Relaxed structures from a DFT study of C2H6 adsorbed on β-Si3N4(0001) with 6.0 NH2 and 6.0 NH per nm²

They can include metastable forms and reference structures, such as a clean host or a free molecule. Learned potentials proposed many of the starting structures, and made any amorphous part.

A slab (C2H51N69Si45), relaxed in r2SCAN+rVV10 with the first 60 atoms held:
167
Lattice="13.1581 0 0 -6.5791 11.3953 0 0 0 30" pbc="T T F"
H 10.907 0.976 5
H 6.859 1.361 5
H 1.971 1.461 5
H 4.328 4.775 5
H 0.28 5.159 5
H 8.55 5.26 5
H -2.251 8.573 5
H 6.859 8.957 5
H 1.971 9.058 5
H 4.546 1.866 5.36
H -0.657 2.727 5.36
H 9.268 3.005 5.359
H -2.033 5.664 5.36
H 5.922 6.525 5.36
H 2.689 6.803 5.359
H 4.546 9.463 5.36
H -0.657 10.323 5.36
H -3.89 10.602 5.359
N 8.772 0 6.197
Si 10.487 0.212 6.197
Si 7.731 1.379 6.197
Si 1.52 2.207 6.197
N -0.203 2.392 6.197
N 4.609 2.426 6.197
N 8.752 2.779 6.197
N 2.193 3.798 6.197
Si 3.908 4.011 6.197
Si 1.152 5.177 6.197
Si 8.099 6.006 6.197
N -1.97 6.225 6.197
N 6.376 6.191 6.197
N 2.173 6.577 6.197
N -4.386 7.597 6.197
Si -2.672 7.809 6.197
Si 7.731 8.975 6.197
Si 1.52 9.804 6.197
N -0.203 9.989 6.197
N 4.609 10.023 6.197
N -4.406 10.375 6.197
N 4.386 0 7.649
N 10.985 1.02 7.649
N 1.97 1.372 7.649
N 6.782 1.406 7.649
Si 5.059 1.591 7.649
Si -1.152 2.42 7.649
Si 9.251 3.586 7.649
N -2.193 3.799 7.649
N 4.406 4.818 7.649
N 0.203 5.205 7.649
N 8.549 5.171 7.649
Si -1.52 5.389 7.649
Si 5.427 6.218 7.649
Si 2.672 7.384 7.649
N 4.386 7.597 7.649
N -2.173 8.617 7.649
N 1.97 8.969 7.649
N 6.782 9.003 7.649
Si 5.059 9.188 7.649
Si -1.152 10.017 7.649
Si -3.908 11.183 7.649
N 8.772 0 9.131
Si 10.493 0.2 9.102
Si 7.738 1.39 9.102
Si 1.506 2.208 9.102
N -0.219 2.392 9.094
N 4.617 2.413 9.096
N 8.759 2.792 9.095
N 2.193 3.798 9.131
Si 3.914 3.999 9.103
Si 1.159 5.189 9.102
Si 8.085 6.007 9.102
N -1.962 6.212 9.095
N 6.36 6.19 9.095
N 2.181 6.59 9.095
N -4.386 7.597 9.131
Si -2.665 7.797 9.102
Si 7.738 8.987 9.102
Si 1.506 9.805 9.102
N -0.219 9.989 9.095
N 4.618 10.01 9.095
N -4.398 10.389 9.095
N 10.99 1.003 10.556
N 1.951 1.376 10.556
N 6.795 1.42 10.556
Si 5.075 1.588 10.558
Si -1.165 2.409 10.555
Si 9.246 3.603 10.556
N -2.194 3.799 10.647
N 4.411 4.8 10.558
N 0.216 5.219 10.556
N 8.531 5.175 10.556
Si -1.504 5.386 10.556
Si 5.416 6.206 10.557
Si 2.668 7.4 10.556
N 4.386 7.596 10.649
N -2.168 8.599 10.557
N 1.953 8.973 10.556
N 6.795 9.017 10.557
Si 5.075 9.184 10.557
Si -1.163 10.005 10.557
Si -3.912 11.199 10.557
N 4.386 0 10.65
N -0.16 2.424 11.936
N 4.562 2.452 11.941
N 8.755 2.726 11.938
N 6.422 6.217 11.939
N -2.016 6.25 11.938
N 2.174 6.524 11.939
N -0.156 10.017 11.938
N 4.563 10.049 11.939
N -4.403 10.321 11.939
Si 10.478 0.227 12.019
Si 7.727 1.363 12.017
Si 1.534 2.211 12.017
Si 3.897 4.025 12.021
Si 1.144 5.162 12.02
Si 8.117 6.007 12.02
Si -2.681 7.823 12.02
Si 7.724 8.959 12.02
Si 1.539 9.806 12.019
N 8.774 0 12.182
N 2.192 3.799 12.185
N -4.386 7.597 12.184
H 4.144 1.818 12.622
H 9.511 2.682 12.62
H -0.499 3.102 12.618
H -2.432 5.617 12.621
H 2.931 6.479 12.62
H 6.081 6.892 12.623
H 4.147 9.417 12.621
H -3.645 10.275 12.619
H -0.494 10.698 12.618
N 10.918 1.129 13.427
N 6.728 1.293 13.426
N 2.086 1.373 13.424
N 4.335 4.929 13.428
N 0.143 5.092 13.428
N 8.678 5.175 13.428
N -2.239 8.725 13.425
N 6.724 8.891 13.429
N 2.099 8.975 13.428
H 1.78 0.418 13.542
H 11.897 1.336 13.56
H 6.064 2.041 13.568
H 8.364 4.225 13.563
H 5.314 5.13 13.57
H -0.524 5.838 13.563
H 1.787 8.024 13.562
H -1.259 8.926 13.564
H 6.057 9.637 13.564
H 10.488 0.805 14.282
H 7.223 1.074 14.279
H 2.005 1.898 14.284
H 3.892 4.62 14.283
H 0.639 4.878 14.282
H 8.617 5.711 14.282
H -2.681 8.423 14.282
H 7.219 8.676 14.283
H 2.035 9.51 14.282
H -1.769 11.255 14.911
H 4.182 2.251 15.217
H -3.325 11.332 15.719
C 4.313 0.177 15.829
C 4.521 1.665 16.075
H 5.575 1.902 16.232
H -1.874 10.974 16.655
H 3.974 2.011 16.955

A slab (C2H51N69Si45), relaxed in r2SCAN+rVV10 with the first 60 atoms held:
167
Lattice="13.1581 0 0 -6.5791 11.3953 0 0 0 30" pbc="T T F"
H 10.907 0.976 5
H 6.859 1.361 5
H 1.971 1.461 5
H 4.328 4.775 5
H 0.28 5.159 5
H 8.55 5.26 5
H -2.251 8.573 5
H 6.859 8.957 5
H 1.971 9.058 5
H 4.546 1.866 5.36
H -0.657 2.727 5.36
H 9.268 3.005 5.359
H -2.033 5.664 5.36
H 5.922 6.525 5.36
H 2.689 6.803 5.359
H 4.546 9.463 5.36
H -0.657 10.323 5.36
H -3.89 10.602 5.359
N 8.772 0 6.197
Si 10.487 0.212 6.197
Si 7.731 1.379 6.197
Si 1.52 2.207 6.197
N -0.203 2.392 6.197
N 4.609 2.426 6.197
N 8.752 2.779 6.197
N 2.193 3.798 6.197
Si 3.908 4.011 6.197
Si 1.152 5.177 6.197
Si 8.099 6.006 6.197
N -1.97 6.225 6.197
N 6.376 6.191 6.197
N 2.173 6.577 6.197
N -4.386 7.597 6.197
Si -2.672 7.809 6.197
Si 7.731 8.975 6.197
Si 1.52 9.804 6.197
N -0.203 9.989 6.197
N 4.609 10.023 6.197
N -4.406 10.375 6.197
N 4.386 0 7.649
N 10.985 1.02 7.649
N 1.97 1.372 7.649
N 6.782 1.406 7.649
Si 5.059 1.591 7.649
Si -1.152 2.42 7.649
Si 9.251 3.586 7.649
N -2.193 3.799 7.649
N 4.406 4.818 7.649
N 0.203 5.205 7.649
N 8.549 5.171 7.649
Si -1.52 5.389 7.649
Si 5.427 6.218 7.649
Si 2.672 7.384 7.649
N 4.386 7.597 7.649
N -2.173 8.617 7.649
N 1.97 8.969 7.649
N 6.782 9.003 7.649
Si 5.059 9.188 7.649
Si -1.152 10.017 7.649
Si -3.908 11.183 7.649
N 8.772 0 9.131
Si 10.493 0.2 9.102
Si 7.738 1.391 9.102
Si 1.506 2.208 9.102
N -0.219 2.392 9.095
N 4.617 2.413 9.095
N 8.76 2.793 9.095
N 2.193 3.799 9.131
Si 3.914 3.999 9.102
Si 1.159 5.189 9.102
Si 8.085 6.007 9.102
N -1.962 6.211 9.095
N 6.36 6.19 9.095
N 2.181 6.591 9.096
N -4.386 7.597 9.131
Si -2.665 7.797 9.102
Si 7.738 8.987 9.102
Si 1.506 9.805 9.101
N -0.219 9.988 9.095
N 4.617 10.01 9.095
N -4.399 10.389 9.095
N 4.385 -0.001 10.647
N 10.99 1.003 10.556
N 1.952 1.376 10.556
N 6.795 1.42 10.556
Si 5.075 1.585 10.555
Si -1.163 2.409 10.556
Si 9.246 3.602 10.557
N -2.193 3.799 10.649
N 4.411 4.8 10.556
N 0.216 5.219 10.557
N 8.531 5.175 10.557
Si -1.504 5.386 10.557
Si 5.415 6.207 10.557
Si 2.667 7.4 10.558
N -2.169 8.599 10.556
N 1.952 8.973 10.556
N 6.795 9.017 10.557
Si 5.075 9.184 10.557
Si -1.164 10.005 10.556
Si -3.913 11.199 10.556
N 4.386 7.597 10.651
N -0.158 2.42 11.939
N 4.56 2.448 11.936
N 8.753 2.726 11.939
N 6.421 6.22 11.939
N -2.017 6.251 11.939
N 2.174 6.524 11.941
N -0.159 10.017 11.938
N 4.561 10.05 11.938
N -4.405 10.322 11.938
Si 10.476 0.228 12.019
Si 7.722 1.364 12.019
Si 1.536 2.208 12.02
Si 3.897 4.022 12.017
Si 1.144 5.161 12.021
Si 8.116 6.008 12.02
Si -2.682 7.824 12.02
Si 7.724 8.96 12.02
Si 1.536 9.808 12.017
N 8.771 0.002 12.182
N 2.193 3.798 12.185
N -4.386 7.597 12.184
H 4.143 1.815 12.618
H 9.509 2.682 12.621
H -0.498 3.097 12.62
H -2.431 5.618 12.622
H 2.932 6.478 12.621
H 6.082 6.899 12.62
H 4.14 9.418 12.617
H -3.648 10.278 12.621
H -0.499 10.694 12.62
N 10.916 1.129 13.428
N 6.721 1.294 13.427
N 2.097 1.377 13.428
N 4.346 4.92 13.424
N 0.142 5.089 13.428
N 8.675 5.176 13.429
N -2.242 8.726 13.428
N 6.721 8.892 13.425
N 2.097 8.978 13.425
H 5.326 5.133 13.542
H 1.785 0.426 13.563
H 11.896 1.334 13.562
H 6.053 2.039 13.56
H 8.363 4.225 13.563
H -0.521 5.838 13.568
H 1.782 8.029 13.567
H -1.262 8.93 13.562
H 6.057 9.641 13.562
H 10.484 0.806 14.282
H 7.216 1.083 14.282
H 2.035 1.913 14.282
H 3.932 4.588 14.283
H 0.631 4.863 14.283
H 8.614 5.712 14.283
H -2.675 8.405 14.282
H 7.204 8.662 14.282
H 2.043 9.517 14.278
H 4.322 7.991 14.883
H 2.535 6.293 15.235
H 5.004 6.626 15.753
C 4.277 7.438 15.823
C 2.874 6.904 16.075
H 2.153 7.715 16.197
H 4.6 8.103 16.627
H 2.829 6.29 16.977

A slab (C2H51N69Si45), relaxed in r2SCAN+rVV10 with the first 60 atoms held:
167
Lattice="13.1581 0 0 -6.5791 11.3953 0 0 0 30" pbc="T T F"
H 10.907 0.976 5
H 6.859 1.361 5
H 1.971 1.461 5
H 4.328 4.775 5
H 0.28 5.159 5
H 8.55 5.26 5
H -2.251 8.573 5
H 6.859 8.957 5
H 1.971 9.058 5
H 4.546 1.866 5.36
H -0.657 2.727 5.36
H 9.268 3.005 5.359
H -2.033 5.664 5.36
H 5.922 6.525 5.36
H 2.689 6.803 5.359
H 4.546 9.463 5.36
H -0.657 10.323 5.36
H -3.89 10.602 5.359
N 8.772 0 6.197
Si 10.487 0.212 6.197
Si 7.731 1.379 6.197
Si 1.52 2.207 6.197
N -0.203 2.392 6.197
N 4.609 2.426 6.197
N 8.752 2.779 6.197
N 2.193 3.798 6.197
Si 3.908 4.011 6.197
Si 1.152 5.177 6.197
Si 8.099 6.006 6.197
N -1.97 6.225 6.197
N 6.376 6.191 6.197
N 2.173 6.577 6.197
N -4.386 7.597 6.197
Si -2.672 7.809 6.197
Si 7.731 8.975 6.197
Si 1.52 9.804 6.197
N -0.203 9.989 6.197
N 4.609 10.023 6.197
N -4.406 10.375 6.197
N 4.386 0 7.649
N 10.985 1.02 7.649
N 1.97 1.372 7.649
N 6.782 1.406 7.649
Si 5.059 1.591 7.649
Si -1.152 2.42 7.649
Si 9.251 3.586 7.649
N -2.193 3.799 7.649
N 4.406 4.818 7.649
N 0.203 5.205 7.649
N 8.549 5.171 7.649
Si -1.52 5.389 7.649
Si 5.427 6.218 7.649
Si 2.672 7.384 7.649
N 4.386 7.597 7.649
N -2.173 8.617 7.649
N 1.97 8.969 7.649
N 6.782 9.003 7.649
Si 5.059 9.188 7.649
Si -1.152 10.017 7.649
Si -3.908 11.183 7.649
N 8.772 0 9.131
Si 10.493 0.2 9.102
Si 7.738 1.39 9.102
Si 1.506 2.208 9.102
N -0.219 2.392 9.095
N 4.617 2.413 9.095
N 8.76 2.792 9.095
N 2.193 3.798 9.131
Si 3.914 3.998 9.102
Si 1.159 5.189 9.102
Si 8.085 6.006 9.102
N -1.962 6.211 9.096
N 6.36 6.19 9.094
N 2.18 6.591 9.095
N -4.386 7.597 9.131
Si -2.665 7.797 9.102
Si 7.738 8.987 9.102
Si 1.506 9.805 9.102
N -0.219 9.988 9.095
N 4.617 10.01 9.095
N -4.399 10.389 9.095
N 4.386 0 10.649
N 10.99 1.002 10.557
N 1.953 1.376 10.556
N 6.795 1.42 10.557
Si 5.075 1.587 10.557
Si -1.163 2.408 10.557
Si 9.246 3.602 10.557
N 4.411 4.801 10.556
N 0.216 5.218 10.556
N 8.53 5.175 10.556
Si -1.504 5.386 10.558
Si 5.414 6.208 10.555
Si 2.667 7.401 10.556
N 4.385 7.598 10.647
N -2.168 8.598 10.558
N 1.952 8.974 10.556
N 6.795 9.017 10.556
Si 5.075 9.184 10.556
Si -1.163 10.004 10.557
Si -3.912 11.198 10.556
N -2.193 3.799 10.65
N -0.156 2.42 11.938
N 4.563 2.452 11.939
N 8.755 2.724 11.939
N -2.017 6.25 11.941
N 6.419 6.222 11.936
N 2.175 6.524 11.938
N -0.157 10.016 11.939
N 4.562 10.048 11.938
N -4.405 10.322 11.939
Si 10.477 0.225 12.019
Si 7.724 1.362 12.02
Si 1.539 2.209 12.019
Si 3.899 4.025 12.019
Si 1.147 5.161 12.017
Si 8.113 6.009 12.017
Si -2.682 7.823 12.021
Si 7.723 8.96 12.02
Si 1.537 9.805 12.02
N 8.772 0 12.184
N 2.194 3.798 12.183
N -4.387 7.597 12.184
H 4.147 1.82 12.621
H 9.513 2.678 12.619
H -0.494 3.101 12.617
H -2.436 5.616 12.621
H 2.931 6.48 12.62
H 6.08 6.9 12.618
H 4.146 9.415 12.62
H -3.648 10.278 12.62
H -0.498 10.691 12.622
N 10.92 1.128 13.425
N 6.724 1.294 13.429
N 2.098 1.378 13.428
N 4.339 4.928 13.427
N 0.147 5.09 13.425
N 8.666 5.171 13.423
N -2.243 8.726 13.429
N 6.722 8.89 13.428
N 2.099 8.973 13.428
H 8.36 4.216 13.541
H 1.786 0.427 13.562
H 11.9 1.329 13.563
H 6.057 2.04 13.563
H 5.318 5.134 13.56
H -0.517 5.837 13.568
H 1.785 8.023 13.563
H -1.263 8.927 13.568
H 6.055 9.637 13.563
H 10.477 0.827 14.282
H 7.219 1.08 14.283
H 2.034 1.913 14.282
H 3.908 4.604 14.282
H 0.641 4.869 14.279
H 8.584 5.695 14.284
H -2.682 8.414 14.283
H 7.218 8.677 14.282
H 2.038 9.509 14.282
H -1.799 3.629 14.873
H -2.402 6.016 15.246
H 9.816 3.698 15.705
C 10.879 3.927 15.806
C -2.057 5.407 16.085
H -0.999 5.631 16.235
H -1.881 3.305 16.611
H -2.589 5.735 16.981

A slab (C2H51N69Si45), relaxed in r2SCAN+rVV10 with the first 60 atoms held:
167
Lattice="13.1581 0 0 -6.5791 11.3953 0 0 0 30" pbc="T T F"
H 10.907 0.976 5
H 6.859 1.361 5
H 1.971 1.461 5
H 4.328 4.775 5
H 0.28 5.159 5
H 8.55 5.26 5
H -2.251 8.573 5
H 6.859 8.957 5
H 1.971 9.058 5
H 4.546 1.866 5.36
H -0.657 2.727 5.36
H 9.268 3.005 5.359
H -2.033 5.664 5.36
H 5.922 6.525 5.36
H 2.689 6.803 5.359
H 4.546 9.463 5.36
H -0.657 10.323 5.36
H -3.89 10.602 5.359
N 8.772 0 6.197
Si 10.487 0.212 6.197
Si 7.731 1.379 6.197
Si 1.52 2.207 6.197
N -0.203 2.392 6.197
N 4.609 2.426 6.197
N 8.752 2.779 6.197
N 2.193 3.798 6.197
Si 3.908 4.011 6.197
Si 1.152 5.177 6.197
Si 8.099 6.006 6.197
N -1.97 6.225 6.197
N 6.376 6.191 6.197
N 2.173 6.577 6.197
N -4.386 7.597 6.197
Si -2.672 7.809 6.197
Si 7.731 8.975 6.197
Si 1.52 9.804 6.197
N -0.203 9.989 6.197
N 4.609 10.023 6.197
N -4.406 10.375 6.197
N 4.386 0 7.649
N 10.985 1.02 7.649
N 1.97 1.372 7.649
N 6.782 1.406 7.649
Si 5.059 1.591 7.649
Si -1.152 2.42 7.649
Si 9.251 3.586 7.649
N -2.193 3.799 7.649
N 4.406 4.818 7.649
N 0.203 5.205 7.649
N 8.549 5.171 7.649
Si -1.52 5.389 7.649
Si 5.427 6.218 7.649
Si 2.672 7.384 7.649
N 4.386 7.597 7.649
N -2.173 8.617 7.649
N 1.97 8.969 7.649
N 6.782 9.003 7.649
Si 5.059 9.188 7.649
Si -1.152 10.017 7.649
Si -3.908 11.183 7.649
N 8.772 0 9.131
Si 10.493 0.2 9.102
Si 7.738 1.39 9.102
Si 1.506 2.208 9.102
N -0.219 2.392 9.095
N 4.617 2.413 9.095
N 8.76 2.792 9.095
N 2.193 3.798 9.132
Si 3.914 3.998 9.102
Si 1.159 5.189 9.102
Si 8.085 6.006 9.102
N -1.961 6.212 9.095
N 6.36 6.19 9.095
N 2.181 6.59 9.095
N -4.386 7.597 9.131
Si -2.665 7.797 9.102
Si 7.738 8.987 9.102
Si 1.506 9.805 9.102
N -0.219 9.989 9.095
N 4.617 10.01 9.095
N -4.399 10.389 9.095
N 4.386 0 10.65
N 10.991 1.002 10.556
N 1.952 1.376 10.556
N 6.795 1.42 10.556
Si 5.075 1.587 10.557
Si -1.164 2.409 10.556
Si 9.246 3.602 10.556
N -2.193 3.799 10.648
N 4.411 4.8 10.557
N 0.216 5.217 10.557
N 8.531 5.174 10.556
Si -1.503 5.385 10.557
Si 5.416 6.206 10.556
Si 2.667 7.399 10.557
N 4.386 7.596 10.649
N -2.167 8.599 10.557
N 1.952 8.972 10.556
N 6.795 9.016 10.556
Si 5.075 9.183 10.556
Si -1.163 10.005 10.557
Si -3.912 11.198 10.556
N -0.159 2.423 11.937
N 4.56 2.452 11.94
N 8.755 2.724 11.938
N 6.423 6.22 11.937
N -2.016 6.25 11.939
N 2.174 6.522 11.939
N -0.157 10.017 11.938
N 4.563 10.048 11.939
N -4.403 10.319 11.937
Si 10.478 0.226 12.019
Si 7.726 1.361 12.018
Si 1.535 2.208 12.019
Si 3.897 4.026 12.021
Si 1.144 5.16 12.021
Si 8.117 6.007 12.019
Si -2.681 7.823 12.02
Si 7.724 8.958 12.019
Si 1.538 9.805 12.019
N 2.193 3.797 12.188
N -4.385 7.596 12.184
N 2.195 11.394 12.183
H 4.14 1.819 12.62
H 9.512 2.679 12.619
H -0.498 3.1 12.619
H -2.433 5.617 12.621
H 2.932 6.476 12.62
H 6.083 6.898 12.619
H 4.145 9.416 12.62
H -3.646 10.273 12.618
H -0.495 10.696 12.62
N 10.918 1.128 13.427
N 6.722 1.294 13.422
N 2.087 1.365 13.424
N 4.34 4.937 13.421
N 0.144 5.09 13.429
N 8.676 5.173 13.427
N -2.24 8.726 13.427
N 6.723 8.89 13.427
N 2.099 8.973 13.427
H 1.771 0.412 13.536
H 6.053 2.04 13.548
H 5.321 5.142 13.547
H 11.898 1.335 13.559
H 8.364 4.221 13.559
H -0.523 5.837 13.566
H 1.789 8.021 13.56
H -1.26 8.931 13.559
H 6.054 9.635 13.559
H 10.488 0.805 14.282
H 7.209 1.087 14.283
H 1.994 1.888 14.284
H 3.917 4.615 14.28
H 0.639 4.873 14.283
H 8.611 5.707 14.282
H -2.669 8.4 14.282
H 7.219 8.68 14.282
H 2.035 9.507 14.282
H 4.351 1.581 15.164
H 5.239 3.012 15.683
H 2.742 3.455 15.725
C 4.531 2.247 16.009
C 3.233 2.869 16.507
H 5.016 1.664 16.796
H 2.525 2.103 16.83
H 3.402 3.537 17.353
